Relaxed structures from a DFT study of the gas-phase insertion WO2Cl2 + SiH2 → WO2(SiH2Cl)Cl

They can include metastable forms and fragments. Learned potentials proposed many of the starting structures.

A free molecule (2 Cl, 2 H, 2 O, 1 Si and 1 W atoms, singlet), relaxed in ωB97X-D3(BJ):
8
pbc="F F F"
W 0.532 0.849 -0.831
Cl -0.978 2.497 -1.17
O 1.927 1.234 0.047
O 0.964 -0.067 -2.189
Si -0.412 -0.977 0.676
H -1.581 -1.649 0.061
H 0.607 -1.967 1.086
Cl -1.059 0.08 2.32
